Relaxed structures from a DFT study of the step Si-H* + Hf(NEtMe)4 → Si-Hf(NEtMe)3* + HNEtMe on Si(100)-(2×1), with one H on each dimer atom

They can include metastable forms, forms that only their symmetry keeps from distorting, and reference structures, such as a clean host or a free molecule. Many lattices were held, and may come from another functional. Learned potentials proposed many of the starting structures, and made any amorphous part.

A slab (9 C, 47 H, 1 Hf, 3 N and 56 Si atoms), relaxed in r2SCAN+rVV10 with the first 32 atoms held:
116
Lattice="10.8715 0 0 0 10.8715 0 0 0 25" pbc="T T F"
H 0.806 0.806 4.756
H 6.239 0.804 4.75
H 1.912 1.912 4.756
H 7.35 1.914 4.75
H 3.524 3.524 4.756
H 8.957 3.522 4.75
H 4.63 4.63 4.756
H 10.068 4.632 4.75
H 0.804 6.239 4.75
H 6.242 6.242 4.756
H 7.348 7.348 4.756
H 1.914 7.35 4.75
H 3.522 8.957 4.75
H 8.959 8.959 4.756
H 4.632 10.068 4.75
H 10.066 10.066 4.756
Si 0 0 5.678
Si 5.436 0 5.678
Si 2.718 2.718 5.678
Si 8.154 2.718 5.678
Si 0 5.436 5.678
Si 5.436 5.436 5.678
Si 2.718 8.154 5.678
Si 8.154 8.154 5.678
Si 4.077 1.359 7.037
Si 9.513 1.359 7.037
Si 1.359 4.077 7.037
Si 6.795 4.077 7.037
Si 4.077 6.795 7.037
Si 9.513 6.795 7.037
Si 1.359 9.513 7.037
Si 6.795 9.513 7.037
Si 8.13 0.024 8.391
Si 5.465 2.691 8.389
Si 10.847 2.743 8.392
Si 8.177 5.41 8.394
Si 2.695 5.46 8.389
Si 0.021 8.136 8.391
Si 5.411 8.177 8.392
Si 2.739 10.849 8.396
Si 1.349 1.357 9.666
Si 4.083 4.077 9.652
Si 6.797 6.797 9.663
Si 9.51 9.517 9.666
Si 6.798 1.358 9.834
Si 9.51 4.072 9.838
Si 1.359 6.799 9.823
Si 4.078 9.512 9.835
Si 10.851 0.013 10.99
Si 2.723 2.719 10.957
Si 5.437 5.434 10.97
Si 8.148 8.162 10.978
Si 8.161 2.703 11.246
Si 10.869 5.447 11.22
Si 2.709 8.156 11.23
Si 5.451 10.861 11.233
Si 4.005 1.432 12.446
Si 1.442 4.009 12.438
Si 9.557 1.247 12.519
Si 6.723 4.15 12.464
Si 4.152 6.718 12.459
Si 9.442 6.89 12.464
Si 6.907 9.457 12.487
Si 1.261 9.59 12.463
Si 2.204 0.514 13.65
Si 0.52 2.219 13.643
Si 4.922 3.224 13.662
Si 3.223 4.927 13.672
Si 7.65 5.951 13.663
Si 5.952 7.646 13.656
Si 10.325 8.7 13.69
Si 8.595 10.402 13.861
H 10.789 8.251 15.038
H 2.547 0.17 15.06
H 0.264 2.625 15.057
H 5.288 2.826 15.053
H 2.844 5.294 15.071
H 8.015 5.607 15.074
H 5.603 7.956 15.072
H 5.359 0.36 15.507
H 8.352 3.276 15.518
H 4.453 9.726 15.657
H 9.393 1.951 15.991
C 4.995 10.487 16.237
C 8.662 2.68 16.394
Hf 7.802 10.861 16.503
H 4.268 0.139 16.875
H 0.731 0.618 16.87
N 7.531 1.932 16.924
H 6.222 3.589 16.934
H 10.263 4.025 16.926
H 8.635 8.282 16.879
N 6.102 9.907 16.98
H 10.355 8.33 17.232
C 9.373 3.589 17.387
H 5.136 8.09 17.367
H 1.178 9.881 17.447
C 6.511 2.733 17.561
C 9.38 8.69 17.582
N 9.304 10.143 17.625
H 5.618 2.128 17.737
H 8.723 4.412 17.695
C 0.808 10.862 17.762
C 5.709 8.863 17.907
H 9.678 3.04 18.283
H 6.617 8.378 18.281
H 1.554 0.433 18.43
H 6.844 3.129 18.53
C 10.325 10.757 18.457
H 9.179 8.247 18.569
H 9.983 0.887 18.737
H 3.935 9.795 18.766
C 4.888 9.368 19.089
H 10.428 10.187 19.394
H 5.44 10.137 19.636
H 4.665 8.547 19.776

A slab (9 C, 47 H, 1 Hf, 3 N and 56 Si atoms), relaxed in rev-vdW-DF2 with the first 32 atoms held:
116
Lattice="10.8715 0 0 0 10.8715 0 0 0 25" pbc="T T F"
H 0.806 0.806 4.756
H 6.239 0.804 4.75
H 1.912 1.912 4.756
H 7.35 1.914 4.75
H 3.524 3.524 4.756
H 8.957 3.522 4.75
H 4.63 4.63 4.756
H 10.068 4.632 4.75
H 0.804 6.239 4.75
H 6.242 6.242 4.756
H 7.348 7.348 4.756
H 1.914 7.35 4.75
H 3.522 8.957 4.75
H 8.959 8.959 4.756
H 4.632 10.068 4.75
H 10.066 10.066 4.756
Si 0 0 5.678
Si 5.436 0 5.678
Si 2.718 2.718 5.678
Si 8.154 2.718 5.678
Si 0 5.436 5.678
Si 5.436 5.436 5.678
Si 2.718 8.154 5.678
Si 8.154 8.154 5.678
Si 4.077 1.359 7.037
Si 9.513 1.359 7.037
Si 1.359 4.077 7.037
Si 6.795 4.077 7.037
Si 4.077 6.795 7.037
Si 9.513 6.795 7.037
Si 1.359 9.513 7.037
Si 6.795 9.513 7.037
Si 8.13 0.024 8.402
Si 5.465 2.691 8.4
Si 10.847 2.743 8.404
Si 8.176 5.411 8.407
Si 2.695 5.46 8.4
Si 0.02 8.136 8.402
Si 5.412 8.176 8.404
Si 2.738 10.85 8.408
Si 1.348 1.358 9.691
Si 4.084 4.077 9.675
Si 6.797 6.799 9.69
Si 9.509 9.517 9.689
Si 1.358 6.798 9.841
Si 6.798 1.359 9.854
Si 9.509 4.071 9.858
Si 4.078 9.513 9.854
Si 10.848 0.013 11.025
Si 2.724 2.72 10.991
Si 5.437 5.434 11.007
Si 8.148 8.165 11.015
Si 10.868 5.448 11.248
Si 8.161 2.701 11.277
Si 2.708 8.155 11.255
Si 5.452 10.86 11.262
Si 4.007 1.43 12.486
Si 1.439 4.012 12.478
Si 6.725 4.148 12.508
Si 4.147 6.72 12.5
Si 9.444 6.888 12.506
Si 6.908 9.464 12.534
Si 1.262 9.585 12.5
Si 9.549 1.244 12.565
Si 2.205 0.509 13.695
Si 0.517 2.22 13.69
Si 4.922 3.223 13.715
Si 3.217 4.933 13.728
Si 7.651 5.951 13.717
Si 5.945 7.651 13.706
Si 10.328 8.698 13.742
Si 8.589 10.406 13.933
H 2.546 0.158 15.117
H 0.268 2.627 15.118
H 5.294 2.819 15.116
H 2.829 5.307 15.137
H 8.022 5.609 15.14
H 5.584 7.96 15.132
H 10.81 8.234 15.094
H 5.36 0.374 15.579
H 8.288 3.329 15.597
H 4.436 9.735 15.734
H 9.363 1.992 16.006
C 4.988 10.5 16.316
C 8.64 2.715 16.455
Hf 7.803 10.869 16.584
H 10.264 4.067 16.938
H 4.261 0.161 16.96
H 0.772 0.616 16.96
N 7.53 1.947 17.016
H 6.161 3.571 17.031
H 8.641 8.272 16.955
N 6.096 9.909 17.061
H 10.379 8.326 17.282
C 9.392 3.613 17.436
H 5.117 8.085 17.436
H 1.208 9.867 17.555
C 6.503 2.732 17.672
C 9.401 8.685 17.651
N 9.32 10.143 17.7
H 8.75 4.434 17.794
H 5.63 2.099 17.898
C 0.834 10.857 17.862
C 5.698 8.858 17.985
H 9.747 3.045 18.312
H 6.611 8.361 18.359
H 1.577 0.432 18.545
C 10.337 10.759 18.543
H 6.858 3.167 18.626
H 9.217 8.236 18.649
H 9.993 0.899 18.82
H 3.921 9.803 18.853
C 4.876 9.358 19.176
H 10.429 10.187 19.491
H 5.438 10.119 19.742
H 4.639 8.523 19.855

A slab (9 C, 47 H, 1 Hf, 3 N and 56 Si atoms), relaxed in PBEsol with the first 32 atoms held:
116
Lattice="10.8715 0 0 0 10.8715 0 0 0 25" pbc="T T F"
H 0.806 0.806 4.756
H 6.239 0.804 4.75
H 1.912 1.912 4.756
H 7.35 1.914 4.75
H 3.524 3.524 4.756
H 8.957 3.522 4.75
H 4.63 4.63 4.756
H 10.068 4.632 4.75
H 0.804 6.239 4.75
H 6.242 6.242 4.756
H 7.348 7.348 4.756
H 1.914 7.35 4.75
H 3.522 8.957 4.75
H 8.959 8.959 4.756
H 4.632 10.068 4.75
H 10.066 10.066 4.756
Si 0 0 5.678
Si 5.436 0 5.678
Si 2.718 2.718 5.678
Si 8.154 2.718 5.678
Si 0 5.436 5.678
Si 5.436 5.436 5.678
Si 2.718 8.154 5.678
Si 8.154 8.154 5.678
Si 4.077 1.359 7.037
Si 9.513 1.359 7.037
Si 1.359 4.077 7.037
Si 6.795 4.077 7.037
Si 4.077 6.795 7.037
Si 9.513 6.795 7.037
Si 1.359 9.513 7.037
Si 6.795 9.513 7.037
Si 8.13 0.025 8.39
Si 5.467 2.689 8.389
Si 10.847 2.744 8.392
Si 8.179 5.409 8.395
Si 2.694 5.461 8.388
Si 0.023 8.133 8.39
Si 5.41 8.179 8.392
Si 2.741 10.847 8.396
Si 4.082 4.075 9.65
Si 1.35 1.357 9.666
Si 6.797 6.8 9.662
Si 9.512 9.517 9.663
Si 6.799 1.358 9.834
Si 9.511 4.07 9.839
Si 1.36 6.798 9.823
Si 4.08 9.513 9.837
Si 10.852 0.012 10.99
Si 2.724 2.718 10.961
Si 5.437 5.435 10.967
Si 8.149 8.166 10.979
Si 8.165 2.698 11.245
Si -0.001 5.446 11.219
Si 2.71 8.155 11.227
Si 5.455 10.859 11.233
Si 4.009 1.43 12.445
Si 1.441 4.008 12.441
Si 9.554 1.238 12.519
Si 6.725 4.149 12.452
Si 4.153 6.719 12.455
Si 9.444 6.89 12.457
Si 6.916 9.464 12.492
Si 1.263 9.587 12.46
Si 2.206 0.512 13.646
Si 0.52 2.209 13.638
Si 7.647 5.953 13.648
Si 5.956 7.648 13.647
Si 4.925 3.228 13.653
Si 3.229 4.925 13.665
Si 10.319 8.707 13.679
Si 8.599 10.404 13.881
H 10.787 8.246 15.039
H 2.558 0.16 15.07
H 0.249 2.602 15.07
H 5.301 2.841 15.063
H 2.854 5.291 15.08
H 8.012 5.598 15.071
H 5.603 7.962 15.079
H 5.421 0.404 15.627
H 8.215 3.365 15.613
H 4.542 9.728 15.672
H 9.322 2.026 15.915
C 5.069 10.468 16.311
C 8.604 2.716 16.431
Hf 7.857 10.862 16.539
H 8.687 8.352 16.835
H 10.223 4.068 16.922
H 4.321 0.067 16.981
N 7.53 1.916 16.991
H 6.08 3.458 17.007
N 6.182 9.87 17.024
H 1.005 0.377 17.214
H 10.419 8.378 17.184
C 9.374 3.573 17.424
H 5.234 8.029 17.352
C 9.44 8.731 17.564
C 6.492 2.659 17.659
N 9.361 10.175 17.678
H 8.733 4.363 17.85
H 5.663 1.987 17.937
C 5.809 8.795 17.919
H 1.222 9.662 17.997
C 0.878 10.697 18.161
H 9.77 2.967 18.257
H 6.733 8.296 18.267
H 9.239 8.231 18.536
H 6.855 3.143 18.589
C 10.298 10.744 18.624
H 10.003 0.921 18.81
H 4.038 9.703 18.827
H 1.54 0.279 18.919
C 4.996 9.247 19.126
H 10.205 10.214 19.599
H 5.56 9.987 19.719
H 4.762 8.387 19.777
